Relaxed structures from a DFT study of the etch step (*O)SiF3 + CF2(g) → SiF3-CF2-*O (CF2 inserting into the Si-O back bond; once the site has reacted with 1 HF) on amorphous SiO2 with 4.1 F per nm²

They can include metastable forms, forms that only their symmetry keeps from distorting, and reference structures, such as a clean host or a free molecule. Many lattices were held, and may come from another functional. Learned potentials proposed many of the starting structures, and made any amorphous part.

A slab (1 C, 9 F, 7 H, 54 O and 29 Si atoms), relaxed in r2SCAN+rVV10 with the first 34 atoms held:
100
Lattice="12.0481 0 0 -0.1842 12.0409 0 0 0 25" pbc="T T F"
H 6.495 8.504 6
H 1.397 2.37 6.221
H 5.891 4.253 6.189
H 11.44 11.547 6.235
O 0.269 11.591 6.618
O 0.771 2.226 6.933
O 8.161 3.645 7.092
H 10.633 4.226 7.212
Si 6.606 3.958 7.436
Si 6.571 8.685 7.449
Si 0.771 0.764 7.654
O 7.192 10.182 7.744
H 2.94 4.14 7.884
Si 9.444 3.98 8.027
O 5.941 2.668 8.148
O 7.549 7.546 8.092
O 5.076 8.57 8.086
O 2.237 0.405 8.21
O 6.488 5.182 8.481
O 9.145 0.083 8.704
O 11.695 0.874 8.784
O 9.067 5.368 8.81
O 3.884 10.753 8.875
O 9.703 2.679 8.951
Si 7.654 6.183 8.968
Si 7.948 10.878 9.001
Si 3.326 0.06 9.347
Si 10.2 1.178 9.301
Si 4.285 9.267 9.312
O 8.806 9.659 9.647
O 2.968 8.441 9.835
O 6.863 11.426 10.101
O 5.329 9.28 10.562
O 2.308 11.819 10.685
Si 3.014 4.293 9.329
O 2.997 5.888 9.467
O 4.472 1.165 9.662
Si 5.36 2.517 9.662
O 4.386 3.751 9.991
O 1.81 3.566 10.14
O 7.298 6.477 10.501
Si 2.838 7.023 10.574
O 6.542 2.626 10.787
O 10.347 1.109 10.905
Si 9.167 9.463 11.229
O 1.386 6.79 11.271
O 10.648 10.003 11.521
O 11.744 3.291 11.558
O 4.112 7.034 11.588
Si 1.318 3.307 11.665
O 8.995 7.948 11.74
Si 7.104 11.504 11.709
O 9.058 3.217 11.764
Si 10.468 2.377 11.911
Si 4.977 8.385 11.921
O 7.977 0.879 12.049
Si 7.622 2.451 11.977
Si 7.656 7.049 11.97
Si 1.993 0.273 12.137
O 8.131 10.344 12.102
O 1.949 1.908 12.22
O 0.31 11.79 12.355
O 6.399 7.922 12.523
O 1.736 4.574 12.617
Si 1.183 6.108 12.736
O 5.844 11.408 12.728
H 8.59 5.198 12.793
Si 11.396 10.593 12.824
O 4.02 9.264 12.881
O 7.924 5.858 13.02
O 2.736 11.601 13.259
O 10.703 1.856 13.412
O 11.724 6.065 13.371
O 0.194 9.343 13.404
O 7.157 2.847 13.48
O 1.936 7.186 13.703
O 10.345 11.269 13.879
Si 3.365 10.275 13.963
Si 1.143 8.457 14.379
Si 5.884 11.441 14.373
Si 10.258 0.719 14.466
Si 7.382 1.951 14.822
O 6.161 0.906 14.928
O 8.738 1.07 14.869
O 2.284 9.481 14.883
F 7.132 10.626 14.864
O 4.543 10.778 14.94
Si 11.42 6.362 14.958
F 7.871 8.057 14.984
O 9.846 6.434 15.165
O 0.127 7.733 15.428
F 11.147 0.872 15.753
F -0.046 5.16 15.791
Si 8.484 6.906 15.855
F 7.426 5.761 15.96
F 7.36 2.917 16.056
F 10.051 3.259 17.261
F 8.748 7.499 17.281
C 9.439 4.366 17.582
F 8.722 4.068 18.625

A slab (1 C, 9 F, 7 H, 54 O and 29 Si atoms), relaxed in r2SCAN+rVV10 with the first 34 atoms held:
100
Lattice="12.0481 0 0 -0.1842 12.0409 0 0 0 25" pbc="T T F"
H 6.495 8.504 6
H 1.397 2.37 6.221
H 5.891 4.253 6.189
H 11.44 11.547 6.235
O 0.269 11.591 6.618
O 0.771 2.226 6.933
O 8.161 3.645 7.092
H 10.633 4.226 7.212
Si 6.606 3.958 7.436
Si 6.571 8.685 7.449
Si 0.771 0.764 7.654
O 7.192 10.182 7.744
H 2.94 4.14 7.884
Si 9.444 3.98 8.027
O 5.941 2.668 8.148
O 7.549 7.546 8.092
O 5.076 8.57 8.086
O 2.237 0.405 8.21
O 6.488 5.182 8.481
O 9.145 0.083 8.704
O 11.695 0.874 8.784
O 9.067 5.368 8.81
O 3.884 10.753 8.875
O 9.703 2.679 8.951
Si 7.654 6.183 8.968
Si 7.948 10.878 9.001
Si 3.326 0.06 9.347
Si 10.2 1.178 9.301
Si 4.285 9.267 9.312
O 8.806 9.659 9.647
O 2.968 8.441 9.835
O 6.863 11.426 10.101
O 5.329 9.28 10.562
O 2.308 11.819 10.685
Si 3.012 4.292 9.33
O 2.992 5.887 9.473
O 4.471 1.164 9.661
Si 5.361 2.517 9.663
O 4.386 3.751 9.991
O 1.807 3.568 10.142
O 7.302 6.468 10.506
Si 2.838 7.024 10.578
O 6.54 2.621 10.789
O 10.347 1.113 10.905
Si 9.179 9.468 11.225
O 1.386 6.797 11.281
O 10.659 10.007 11.517
O 11.736 3.297 11.557
O 4.117 7.034 11.587
Si 1.31 3.308 11.665
O 9.006 7.951 11.73
Si 7.108 11.496 11.71
O 9.047 3.212 11.78
Si 10.463 2.378 11.916
Si 4.977 8.387 11.919
O 7.982 0.869 12.046
Si 7.614 2.437 11.985
Si 7.663 7.064 11.961
Si 2 0.276 12.139
O 8.141 10.34 12.1
O 1.945 1.91 12.219
O 0.322 11.784 12.364
O 6.406 7.934 12.519
O 1.726 4.576 12.62
Si 1.181 6.111 12.744
O 5.856 11.387 12.736
H 8.579 5.202 12.821
Si 11.401 10.592 12.827
O 4.013 9.261 12.876
O 7.941 5.895 13.036
O 2.753 11.61 13.259
O 10.718 1.846 13.408
O 11.723 6.073 13.396
O 0.19 9.333 13.403
O 7.126 2.809 13.486
O 1.938 7.184 13.715
O 10.351 11.264 13.882
Si 3.37 10.277 13.962
Si 1.146 8.462 14.381
Si 5.906 11.396 14.382
Si 10.273 0.719 14.47
Si 7.385 1.928 14.833
F 9.287 4.358 14.784
O 8.753 1.068 14.872
O 2.282 9.491 14.879
F 7.139 10.541 14.851
O 4.554 10.75 14.943
O 6.195 0.851 14.955
F 6.157 5.193 15.032
Si 11.488 6.341 15
O 9.898 6.437 15.341
F 7.207 7.528 15.268
O 0.136 7.743 15.442
C 9.069 5.404 15.674
F 11.169 0.87 15.751
F 0.089 5.147 15.789
Si 7.252 6.04 15.761
F 7.325 2.891 16.071
F 9.43 4.9 16.884
F 6.9 6.046 17.291

A slab (1 C, 9 F, 7 H, 54 O and 29 Si atoms), relaxed in r2SCAN+rVV10 with the first 34 atoms held:
100
Lattice="12.0481 0 0 -0.1842 12.0409 0 0 0 25" pbc="T T F"
H 6.495 8.504 6
H 1.397 2.37 6.221
H 5.891 4.253 6.189
H 11.44 11.547 6.235
O 0.269 11.591 6.618
O 0.771 2.226 6.933
O 8.161 3.645 7.092
H 10.633 4.226 7.212
Si 6.606 3.958 7.436
Si 6.571 8.685 7.449
Si 0.771 0.764 7.654
O 7.192 10.182 7.744
H 2.94 4.14 7.884
Si 9.444 3.98 8.027
O 5.941 2.668 8.148
O 7.549 7.546 8.092
O 5.076 8.57 8.086
O 2.237 0.405 8.21
O 6.488 5.182 8.481
O 9.145 0.083 8.704
O 11.695 0.874 8.784
O 9.067 5.368 8.81
O 3.884 10.753 8.875
O 9.703 2.679 8.951
Si 7.654 6.183 8.968
Si 7.948 10.878 9.001
Si 3.326 0.06 9.347
Si 10.2 1.178 9.301
Si 4.285 9.267 9.312
O 8.806 9.659 9.647
O 2.968 8.441 9.835
O 6.863 11.426 10.101
O 5.329 9.28 10.562
O 2.308 11.819 10.685
Si 3.017 4.294 9.33
O 2.999 5.888 9.475
O 4.471 1.165 9.662
Si 5.361 2.516 9.66
O 4.389 3.751 9.992
O 1.814 3.565 10.142
O 7.282 6.457 10.503
Si 2.84 7.026 10.581
O 6.547 2.621 10.779
O 10.353 1.108 10.904
Si 9.173 9.46 11.225
O 1.386 6.79 11.278
O 10.65 10.001 11.532
O 11.744 3.294 11.552
O 4.116 7.04 11.594
Si 1.317 3.305 11.665
O 9.008 7.931 11.679
Si 7.111 11.499 11.712
O 9.061 3.215 11.762
Si 10.471 2.377 11.909
Si 4.991 8.385 11.925
O 7.989 0.876 12.041
Si 7.626 2.446 11.967
Si 7.671 7.046 11.956
Si 1.991 0.269 12.137
O 8.131 10.333 12.101
O 1.943 1.904 12.221
O 0.312 11.78 12.363
O 6.418 7.921 12.523
O 1.732 4.572 12.62
Si 1.18 6.106 12.742
O 5.862 11.414 12.748
H 8.641 5.226 12.803
Si 11.391 10.589 12.838
O 4.046 9.265 12.897
O 7.971 5.883 13.028
O 2.741 11.597 13.253
O 10.71 1.862 13.411
O 11.725 6.058 13.396
O 0.181 9.339 13.43
O 7.148 2.841 13.465
O 1.936 7.186 13.705
O 10.346 11.279 13.89
Si 3.372 10.277 13.966
Si 1.147 8.455 14.389
Si 5.886 11.449 14.392
Si 10.264 0.731 14.469
F 8.803 8.517 14.468
Si 7.387 1.966 14.817
O 8.742 1.085 14.868
O 2.291 9.48 14.882
F 7.109 10.606 14.907
O 4.534 10.799 14.95
O 6.175 0.913 14.95
Si 11.465 6.331 14.997
O 9.897 6.366 15.317
O 0.15 7.721 15.45
Si 8.757 7.456 15.633
F 7.318 6.855 15.686
F 11.146 0.893 15.76
F 0.045 5.127 15.792
F 7.369 2.968 16.023
F 9.057 8.232 16.959
F 9.508 4.149 17.768
C 8.641 5.122 17.817
F 7.728 4.721 18.651

A slab (1 C, 9 F, 7 H, 54 O and 29 Si atoms), relaxed in r2SCAN+rVV10 with the first 34 atoms held:
100
Lattice="12.0481 0 0 -0.1842 12.0409 0 0 0 25" pbc="T T F"
H 6.495 8.504 6
H 1.397 2.37 6.221
H 5.891 4.253 6.189
H 11.44 11.547 6.235
O 0.269 11.591 6.618
O 0.771 2.226 6.933
O 8.161 3.645 7.092
H 10.633 4.226 7.212
Si 6.606 3.958 7.436
Si 6.571 8.685 7.449
Si 0.771 0.764 7.654
O 7.192 10.182 7.744
H 2.94 4.14 7.884
Si 9.444 3.98 8.027
O 5.941 2.668 8.148
O 7.549 7.546 8.092
O 5.076 8.57 8.086
O 2.237 0.405 8.21
O 6.488 5.182 8.481
O 9.145 0.083 8.704
O 11.695 0.874 8.784
O 9.067 5.368 8.81
O 3.884 10.753 8.875
O 9.703 2.679 8.951
Si 7.654 6.183 8.968
Si 7.948 10.878 9.001
Si 3.326 0.06 9.347
Si 10.2 1.178 9.301
Si 4.285 9.267 9.312
O 8.806 9.659 9.647
O 2.968 8.441 9.835
O 6.863 11.426 10.101
O 5.329 9.28 10.562
O 2.308 11.819 10.685
Si 3.019 4.296 9.329
O 3.007 5.89 9.472
O 4.471 1.164 9.661
Si 5.36 2.515 9.659
O 4.389 3.751 9.992
O 1.816 3.571 10.143
O 7.283 6.459 10.501
Si 2.84 7.025 10.578
O 6.546 2.619 10.778
O 10.352 1.111 10.905
Si 9.167 9.458 11.229
O 1.383 6.789 11.266
O 11.742 3.298 11.541
O 10.643 10.003 11.534
O 4.111 7.041 11.597
Si 1.315 3.31 11.663
O 9.001 7.931 11.695
Si 7.11 11.502 11.711
O 9.058 3.219 11.757
Si 10.471 2.383 11.903
Si 4.99 8.385 11.924
O 7.992 0.877 12.041
Si 7.626 2.446 11.964
Si 7.668 7.039 11.958
Si 1.987 0.272 12.135
O 8.124 10.331 12.103
O 1.942 1.908 12.219
O 0.306 11.789 12.351
O 6.414 7.916 12.519
O 1.721 4.577 12.622
Si 1.169 6.113 12.733
O 5.859 11.427 12.747
H 8.644 5.214 12.766
Si 11.389 10.596 12.836
O 4.049 9.271 12.896
O 7.968 5.858 13.012
O 2.733 11.597 13.254
O 10.71 1.88 13.41
O 11.708 6.079 13.372
O 0.2 9.356 13.418
O 7.146 2.838 13.463
O 1.929 7.189 13.696
O 10.354 11.297 13.887
Si 3.371 10.28 13.965
Si 1.146 8.462 14.382
Si 5.891 11.448 14.391
Si 10.274 0.744 14.468
F 9.209 8.639 14.619
Si 7.394 1.967 14.813
O 8.754 1.098 14.877
O 2.298 9.477 14.885
F 7.115 10.599 14.894
O 4.534 10.807 14.949
O 6.189 0.91 14.963
Si 11.442 6.355 14.971
O 9.881 6.376 15.317
F 7.241 7.395 15.3
O 0.145 7.73 15.44
Si 8.771 7.52 15.684
F 11.159 0.916 15.756
F 0.03 5.146 15.76
F 7.375 2.988 16.011
F 9.034 8.301 17.044
C 8.134 5.891 17.158
F 6.953 5.691 17.613
F 8.925 5.061 17.734

A slab (1 C, 9 F, 7 H, 54 O and 29 Si atoms), relaxed in r2SCAN+rVV10 with the first 34 atoms held:
100
Lattice="12.0481 0 0 -0.1842 12.0409 0 0 0 25" pbc="T T F"
H 6.495 8.504 6
H 1.397 2.37 6.221
H 5.891 4.253 6.189
H 11.44 11.547 6.235
O 0.269 11.591 6.618
O 0.771 2.226 6.933
O 8.161 3.645 7.092
H 10.633 4.226 7.212
Si 6.606 3.958 7.436
Si 6.571 8.685 7.449
Si 0.771 0.764 7.654
O 7.192 10.182 7.744
H 2.94 4.14 7.884
Si 9.444 3.98 8.027
O 5.941 2.668 8.148
O 7.549 7.546 8.092
O 5.076 8.57 8.086
O 2.237 0.405 8.21
O 6.488 5.182 8.481
O 9.145 0.083 8.704
O 11.695 0.874 8.784
O 9.067 5.368 8.81
O 3.884 10.753 8.875
O 9.703 2.679 8.951
Si 7.654 6.183 8.968
Si 7.948 10.878 9.001
Si 3.326 0.06 9.347
Si 10.2 1.178 9.301
Si 4.285 9.267 9.312
O 8.806 9.659 9.647
O 2.968 8.441 9.835
O 6.863 11.426 10.101
O 5.329 9.28 10.562
O 2.308 11.819 10.685
Si 3.015 4.298 9.33
O 3.001 5.892 9.469
O 4.47 1.165 9.661
Si 5.359 2.517 9.66
O 4.386 3.752 9.99
O 1.811 3.583 10.151
O 7.289 6.487 10.495
Si 2.835 7.026 10.578
O 6.541 2.621 10.782
O 10.348 1.107 10.905
Si 9.167 9.456 11.23
O 1.378 6.791 11.268
O 11.732 3.297 11.544
O 10.651 9.987 11.528
O 4.108 7.038 11.593
Si 1.304 3.317 11.669
O 8.989 7.943 11.75
Si 7.109 11.503 11.708
O 9.053 3.215 11.761
Si 10.464 2.378 11.908
Si 4.979 8.386 11.922
O 7.982 0.878 12.048
Si 7.619 2.448 11.972
Si 7.649 7.037 11.971
Si 1.993 0.279 12.136
O 8.133 10.341 12.101
O 1.935 1.915 12.219
O 0.316 11.779 12.356
O 6.4 7.923 12.528
O 1.695 4.586 12.634
Si 1.162 6.129 12.741
O 5.849 11.409 12.728
H 8.602 5.205 12.807
Si 11.391 10.592 12.83
O 4.025 9.274 12.877
O 7.903 5.838 13.007
O 2.748 11.618 13.256
O 10.707 1.869 13.411
O 11.7 6.124 13.382
O 0.178 9.346 13.436
O 7.144 2.838 13.472
O 1.939 7.204 13.691
O 10.332 11.288 13.86
Si 3.376 10.29 13.957
Si 1.162 8.472 14.389
Si 5.896 11.431 14.371
Si 10.264 0.731 14.466
Si 7.381 1.956 14.818
F 7.135 10.588 14.847
O 6.182 0.889 14.939
O 8.749 1.098 14.884
O 2.299 9.501 14.88
O 4.551 10.781 14.941
Si 11.366 6.461 14.955
O 9.807 6.774 15.132
F 7.397 7.682 15.362
O 0.194 7.739 15.471
F 11.164 0.867 15.746
F 11.766 5.197 15.801
F 9.376 9.226 15.823
F 7.313 2.943 16.035
Si 8.84 7.757 15.951
F 9.956 3.177 17.215
C 9.304 4.301 17.374
F 8.787 7.405 17.474
F 8.687 4.167 18.513

A slab (1 C, 9 F, 7 H, 54 O and 29 Si atoms), relaxed in r2SCAN+rVV10 with the first 34 atoms held:
100
Lattice="12.0481 0 0 -0.1842 12.0409 0 0 0 25" pbc="T T F"
H 6.495 8.504 6
H 1.397 2.37 6.221
H 5.891 4.253 6.189
H 11.44 11.547 6.235
O 0.269 11.591 6.618
O 0.771 2.226 6.933
O 8.161 3.645 7.092
H 10.633 4.226 7.212
Si 6.606 3.958 7.436
Si 6.571 8.685 7.449
Si 0.771 0.764 7.654
O 7.192 10.182 7.744
H 2.94 4.14 7.884
Si 9.444 3.98 8.027
O 5.941 2.668 8.148
O 7.549 7.546 8.092
O 5.076 8.57 8.086
O 2.237 0.405 8.21
O 6.488 5.182 8.481
O 9.145 0.083 8.704
O 11.695 0.874 8.784
O 9.067 5.368 8.81
O 3.884 10.753 8.875
O 9.703 2.679 8.951
Si 7.654 6.183 8.968
Si 7.948 10.878 9.001
Si 3.326 0.06 9.347
Si 10.2 1.178 9.301
Si 4.285 9.267 9.312
O 8.806 9.659 9.647
O 2.968 8.441 9.835
O 6.863 11.426 10.101
O 5.329 9.28 10.562
O 2.308 11.819 10.685
Si 3.015 4.293 9.328
O 3.001 5.888 9.466
O 4.472 1.165 9.662
Si 5.36 2.517 9.661
O 4.386 3.751 9.991
O 1.81 3.568 10.14
O 7.3 6.476 10.502
Si 2.84 7.023 10.573
O 6.544 2.626 10.784
O 10.348 1.109 10.905
Si 9.168 9.463 11.228
O 1.387 6.788 11.268
O 10.65 10.005 11.515
O 11.744 3.289 11.557
O 4.114 7.034 11.588
Si 1.318 3.306 11.664
O 8.998 7.948 11.74
Si 7.105 11.502 11.71
O 9.058 3.216 11.764
Si 10.469 2.376 11.912
Si 4.98 8.384 11.921
O 7.979 0.878 12.047
Si 7.622 2.449 11.974
Si 7.66 7.048 11.97
Si 1.993 0.274 12.136
O 8.132 10.343 12.102
O 1.951 1.908 12.22
O 0.308 11.794 12.354
O 6.401 7.92 12.524
O 1.737 4.574 12.616
Si 1.183 6.107 12.732
O 5.846 11.406 12.732
H 8.588 5.191 12.785
Si 11.395 10.595 12.819
O 4.024 9.262 12.884
O 7.933 5.858 13.02
O 2.735 11.598 13.257
O 10.703 1.856 13.413
O 11.723 6.062 13.365
O 0.193 9.346 13.399
O 7.153 2.845 13.475
O 1.933 7.186 13.701
O 10.34 11.268 13.872
Si 3.364 10.273 13.963
Si 1.138 8.458 14.375
Si 5.882 11.44 14.376
Si 10.256 0.717 14.464
Si 7.379 1.953 14.819
O 6.16 0.906 14.928
O 8.736 1.073 14.867
O 2.281 9.48 14.88
F 7.125 10.62 14.874
O 4.537 10.782 14.942
Si 11.44 6.346 14.958
F 7.945 8.054 14.952
O 9.868 6.367 15.197
O 0.119 7.735 15.421
F 11.144 0.861 15.752
F 0.023 5.158 15.776
Si 8.512 6.901 15.853
F 7.35 2.924 16.048
F 7.429 5.78 15.966
F 10.075 3.258 17.004
F 8.771 7.515 17.27
C 9.509 4.283 17.585
F 8.955 3.797 18.655

A slab (1 C, 9 F, 7 H, 54 O and 29 Si atoms), relaxed in r2SCAN+rVV10 with the first 34 atoms held:
100
Lattice="12.0481 0 0 -0.1842 12.0409 0 0 0 25" pbc="T T F"
H 6.495 8.504 6
H 1.397 2.37 6.221
H 5.891 4.253 6.189
H 11.44 11.547 6.235
O 0.269 11.591 6.618
O 0.771 2.226 6.933
O 8.161 3.645 7.092
H 10.633 4.226 7.212
Si 6.606 3.958 7.436
Si 6.571 8.685 7.449
Si 0.771 0.764 7.654
O 7.192 10.182 7.744
H 2.94 4.14 7.884
Si 9.444 3.98 8.027
O 5.941 2.668 8.148
O 7.549 7.546 8.092
O 5.076 8.57 8.086
O 2.237 0.405 8.21
O 6.488 5.182 8.481
O 9.145 0.083 8.704
O 11.695 0.874 8.784
O 9.067 5.368 8.81
O 3.884 10.753 8.875
O 9.703 2.679 8.951
Si 7.654 6.183 8.968
Si 7.948 10.878 9.001
Si 3.326 0.06 9.347
Si 10.2 1.178 9.301
Si 4.285 9.267 9.312
O 8.806 9.659 9.647
O 2.968 8.441 9.835
O 6.863 11.426 10.101
O 5.329 9.28 10.562
O 2.308 11.819 10.685
Si 3.012 4.294 9.33
O 2.995 5.889 9.471
O 4.472 1.164 9.66
Si 5.36 2.517 9.663
O 4.385 3.75 9.99
O 1.807 3.572 10.143
O 7.303 6.469 10.506
Si 2.838 7.025 10.578
O 6.54 2.622 10.789
O 10.346 1.113 10.905
Si 9.177 9.469 11.225
O 1.385 6.796 11.278
O 10.657 10.012 11.511
O 11.735 3.294 11.555
O 4.116 7.034 11.589
Si 1.309 3.309 11.666
O 9.006 7.952 11.732
Si 7.106 11.497 11.71
O 9.047 3.212 11.777
Si 10.462 2.377 11.917
Si 4.977 8.388 11.921
O 7.981 0.87 12.045
Si 7.614 2.439 11.984
Si 7.664 7.064 11.962
Si 1.998 0.278 12.138
O 8.139 10.341 12.101
O 1.948 1.913 12.218
O 0.317 11.793 12.358
O 6.406 7.933 12.521
O 1.72 4.578 12.622
Si 1.172 6.112 12.741
O 5.853 11.39 12.735
H 8.582 5.204 12.819
Si 11.399 10.598 12.82
O 4.015 9.261 12.879
O 7.942 5.894 13.036
O 2.746 11.607 13.257
O 10.715 1.848 13.41
O 11.713 6.077 13.389
O 0.194 9.343 13.393
O 7.129 2.811 13.485
O 1.927 7.186 13.713
O 10.349 11.266 13.877
Si 3.366 10.277 13.963
Si 1.138 8.467 14.377
Si 5.9 11.402 14.381
Si 10.269 0.718 14.468
Si 7.384 1.929 14.833
F 9.291 4.351 14.78
O 8.748 1.063 14.87
O 2.279 9.489 14.879
F 7.133 10.548 14.852
O 4.547 10.757 14.943
O 6.189 0.857 14.952
F 6.164 5.154 15.014
Si 11.477 6.348 14.992
O 9.886 6.434 15.336
F 7.17 7.497 15.305
O 0.118 7.754 15.432
C 9.067 5.395 15.673
F 11.159 0.864 15.754
F 0.085 5.159 15.783
Si 7.24 6.001 15.77
F 7.33 2.888 16.074
F 9.438 4.891 16.88
F 6.881 5.965 17.298

A slab (1 C, 9 F, 7 H, 54 O and 29 Si atoms), relaxed in r2SCAN+rVV10 with the first 34 atoms held:
100
Lattice="12.0481 0 0 -0.1842 12.0409 0 0 0 25" pbc="T T F"
H 6.495 8.504 6
H 1.397 2.37 6.221
H 5.891 4.253 6.189
H 11.44 11.547 6.235
O 0.269 11.591 6.618
O 0.771 2.226 6.933
O 8.161 3.645 7.092
H 10.633 4.226 7.212
Si 6.606 3.958 7.436
Si 6.571 8.685 7.449
Si 0.771 0.764 7.654
O 7.192 10.182 7.744
H 2.94 4.14 7.884
Si 9.444 3.98 8.027
O 5.941 2.668 8.148
O 7.549 7.546 8.092
O 5.076 8.57 8.086
O 2.237 0.405 8.21
O 6.488 5.182 8.481
O 9.145 0.083 8.704
O 11.695 0.874 8.784
O 9.067 5.368 8.81
O 3.884 10.753 8.875
O 9.703 2.679 8.951
Si 7.654 6.183 8.968
Si 7.948 10.878 9.001
Si 3.326 0.06 9.347
Si 10.2 1.178 9.301
Si 4.285 9.267 9.312
O 8.806 9.659 9.647
O 2.968 8.441 9.835
O 6.863 11.426 10.101
O 5.329 9.28 10.562
O 2.308 11.819 10.685
Si 3.018 4.291 9.328
O 2.998 5.885 9.473
O 4.472 1.165 9.662
Si 5.363 2.516 9.662
O 4.39 3.751 9.992
O 1.816 3.555 10.134
O 7.295 6.453 10.511
Si 2.842 7.024 10.577
O 6.549 2.621 10.779
O 10.356 1.108 10.905
Si 9.168 9.462 11.227
O 1.389 6.79 11.277
O 10.644 10.008 11.529
O 11.752 3.292 11.555
O 4.116 7.037 11.591
Si 1.326 3.299 11.66
O 9.005 7.936 11.699
Si 7.108 11.504 11.709
O 9.065 3.213 11.755
Si 10.474 2.379 11.908
Si 4.982 8.388 11.923
O 7.984 0.878 12.045
Si 7.63 2.452 11.969
Si 7.664 7.052 11.966
Si 1.99 0.268 12.137
O 8.125 10.335 12.102
O 1.952 1.901 12.222
O 0.307 11.787 12.356
O 6.412 7.94 12.518
O 1.76 4.567 12.606
Si 1.193 6.093 12.734
O 5.846 11.413 12.73
Si 11.386 10.599 12.833
O 4.026 9.26 12.891
H 8.689 5.359 13.019
O 7.918 5.93 13.089
O 2.73 11.59 13.258
O 10.709 1.869 13.413
O 11.742 6.01 13.394
O 0.179 9.347 13.419
O 7.149 2.845 13.465
O 1.92 7.182 13.711
O 10.344 11.287 13.887
Si 3.358 10.268 13.968
Si 1.126 8.456 14.384
Si 5.869 11.453 14.372
Si 10.258 0.739 14.47
F 9.025 8.686 14.518
Si 7.38 1.968 14.818
O 6.167 0.909 14.935
O 8.734 1.082 14.864
O 2.277 9.472 14.886
F 7.109 10.611 14.868
O 4.531 10.787 14.943
Si 11.557 6.262 15.005
O 9.972 6.078 15.292
O 0.104 7.721 15.43
F 6.796 7.875 15.549
F 11.14 0.896 15.76
F 0.306 5.146 15.774
Si 8.305 8.179 15.821
F 7.345 2.954 16.029
C 9.224 6.581 16.33
F 8.362 5.617 16.721
F 8.448 9.243 16.958
F 10.053 6.822 17.399

A slab (1 C, 9 F, 7 H, 54 O and 29 Si atoms), relaxed in r2SCAN+rVV10 with the first 34 atoms held:
100
Lattice="12.0481 0 0 -0.1842 12.0409 0 0 0 25" pbc="T T F"
H 6.495 8.504 6
H 1.397 2.37 6.221
H 5.891 4.253 6.189
H 11.44 11.547 6.235
O 0.269 11.591 6.618
O 0.771 2.226 6.933
O 8.161 3.645 7.092
H 10.633 4.226 7.212
Si 6.606 3.958 7.436
Si 6.571 8.685 7.449
Si 0.771 0.764 7.654
O 7.192 10.182 7.744
H 2.94 4.14 7.884
Si 9.444 3.98 8.027
O 5.941 2.668 8.148
O 7.549 7.546 8.092
O 5.076 8.57 8.086
O 2.237 0.405 8.21
O 6.488 5.182 8.481
O 9.145 0.083 8.704
O 11.695 0.874 8.784
O 9.067 5.368 8.81
O 3.884 10.753 8.875
O 9.703 2.679 8.951
Si 7.654 6.183 8.968
Si 7.948 10.878 9.001
Si 3.326 0.06 9.347
Si 10.2 1.178 9.301
Si 4.285 9.267 9.312
O 8.806 9.659 9.647
O 2.968 8.441 9.835
O 6.863 11.426 10.101
O 5.329 9.28 10.562
O 2.308 11.819 10.685
Si 3.016 4.301 9.331
O 2.99 5.894 9.483
O 4.467 1.168 9.661
Si 5.358 2.519 9.659
O 4.391 3.759 9.988
O 1.82 3.577 10.152
O 7.267 6.466 10.501
Si 2.83 7.031 10.589
O 6.536 2.622 10.784
O 10.35 1.086 10.903
Si 9.175 9.459 11.224
O 1.376 6.805 11.29
O 11.74 3.282 11.524
O 10.655 9.994 11.53
O 4.107 7.043 11.602
O 9.063 3.188 11.706
Si 1.306 3.314 11.668
O 9.002 7.934 11.69
Si 7.107 11.496 11.71
Si 10.467 2.372 11.891
Si 4.983 8.392 11.925
Si 7.636 2.455 11.955
Si 7.672 7.045 11.953
Si 1.995 0.282 12.136
O 7.957 0.877 12.072
O 8.138 10.338 12.1
O 1.948 1.917 12.224
O 0.314 11.794 12.355
O 6.407 7.917 12.526
O 1.682 4.588 12.636
O 5.847 11.383 12.728
Si 1.147 6.129 12.756
Si 11.397 10.6 12.829
O 4.035 9.27 12.895
O 8.092 5.9 12.998
O 2.744 11.611 13.255
O 10.716 1.869 13.398
H 7.453 5.295 13.388
O 11.691 6.124 13.416
O 0.205 9.361 13.419
O 7.178 2.9 13.457
O 1.929 7.195 13.72
O 10.346 11.285 13.877
Si 3.381 10.293 13.967
Si 1.158 8.482 14.392
Si 5.897 11.458 14.369
Si 10.27 0.74 14.456
F 9.004 8.375 14.472
Si 7.398 1.984 14.797
O 6.178 0.936 14.887
O 8.75 1.102 14.857
O 2.305 9.498 14.891
F 7.146 10.646 14.875
O 4.553 10.809 14.946
Si 11.417 6.425 15.005
F 6.807 5.681 15.446
O 9.828 6.5 15.37
O 0.153 7.776 15.465
C 9.015 7.567 15.58
F 11.155 0.895 15.745
F 6.21 8.136 15.692
F 11.947 5.189 15.816
F 7.358 2.958 16.021
Si 7.251 7.04 16.098
F 9.516 8.353 16.586
F 7.25 6.862 17.652
